Relaxed structures: In0.375Ga0.625As0.875Sb0.125/Al0.6875Ga0.3125As0.5625Sb0.4375 on InP(001)

Each layer is strained to the substrate's lattice, and an alloy is one quasirandom cell.

A superlattice of the two layers (Al18As37Ga21In9Sb11), relaxed in r2SCAN:
96
Lattice="8.3226 0 0 0 8.3226 0 0 0 35.1504" pbc="T T T"
In 0.02 4.144 0.724
Ga 4.16 4.068 0.745
In 8.316 0.015 0.77
In 4.178 0.1 0.817
As 6.151 4.125 2.204
As 2.189 4.125 2.25
As 2.076 0.027 2.383
As 6.258 0.027 2.373
Ga 6.211 6.197 3.596
Ga 2.108 2.115 3.738
Ga 6.233 2.123 3.682
Ga 2.129 6.204 3.652
As 8.298 6.138 4.933
As 8.296 2.19 5.049
As 4.204 6.233 5.048
As 4.207 2.083 5.127
Ga 4.251 4.195 6.472
Ga 8.228 4.211 6.455
Ga 4.254 8.282 6.477
In 8.244 8.284 6.476
Sb 2.074 4.236 7.936
As 6.24 4.253 7.928
As 6.141 8.225 8.044
Sb 2.189 8.243 8.067
In 6.2 2.116 9.492
Ga 6.203 6.199 9.48
In 2.117 2.129 9.698
Ga 2.114 6.188 9.651
As 8.285 6.229 10.895
As 4.195 6.121 11.021
As 8.266 2.081 11.096
As 4.218 2.202 11.222
Ga 4.191 4.214 12.63
In 8.295 4.212 12.591
In 4.175 8.271 12.57
In 8.308 8.261 12.573
As 2.165 4.197 14.079
As 6.157 4.199 14.13
As 2.084 8.298 14.152
As 6.238 8.294 14.16
Ga 2.106 2.102 15.465
Ga 6.216 2.077 15.463
Ga 2.099 6.23 15.527
Ga 6.225 6.253 15.534
As 8.311 2.085 16.818
As 4.171 2.071 16.886
As 8.315 6.242 16.898
As 4.169 6.255 16.929
Al 8.316 0.032 18.242
Al 8.24 4.134 18.207
Al 4.252 4.155 18.242
Al 4.162 0.008 18.294
As 6.254 0.023 19.644
As 2.061 0.036 19.652
Sb 2.071 4.138 19.728
As 6.258 4.131 19.675
Ga 6.305 6.251 21.01
Al 6.238 2.061 21.094
Al 1.976 6.381 21.113
Al 2.087 1.953 21.215
As 8.286 2.034 22.504
As 8.273 6.286 22.504
As 4.199 2.026 22.567
Sb 4.185 6.267 22.568
Al 8.309 4.154 23.81
Ga 8.225 0.006 23.953
Ga 4.165 4.05 24.004
Ga 4.28 0.078 24.104
Sb 2.035 0.013 25.509
As 6.311 0.017 25.507
Sb 2.009 4.146 25.501
Sb 6.302 4.146 25.508
Ga 6.353 1.973 27.001
Al 6.35 6.364 26.986
Al 1.942 2.078 27.127
Al 1.959 6.244 27.107
Sb 4.201 2.046 28.528
Sb 4.197 6.29 28.525
As 8.267 2.042 28.559
As 8.272 6.288 28.556
Al 8.203 4.153 29.876
Al 8.303 0.018 30.021
Al 4.315 4.171 30.062
Al 4.167 0.002 30.187
Sb 2.041 4.15 31.402
As 2.037 0.031 31.478
As 6.278 0.019 31.501
As 6.318 4.148 31.477
Al 6.261 2.089 32.917
Ga 6.341 6.24 32.851
Al 1.969 6.331 32.881
Al 2.078 2.016 32.967
As 4.177 2.149 34.321
As 8.321 2.06 34.287
Sb 4.167 6.182 34.343
As 8.318 6.262 34.315
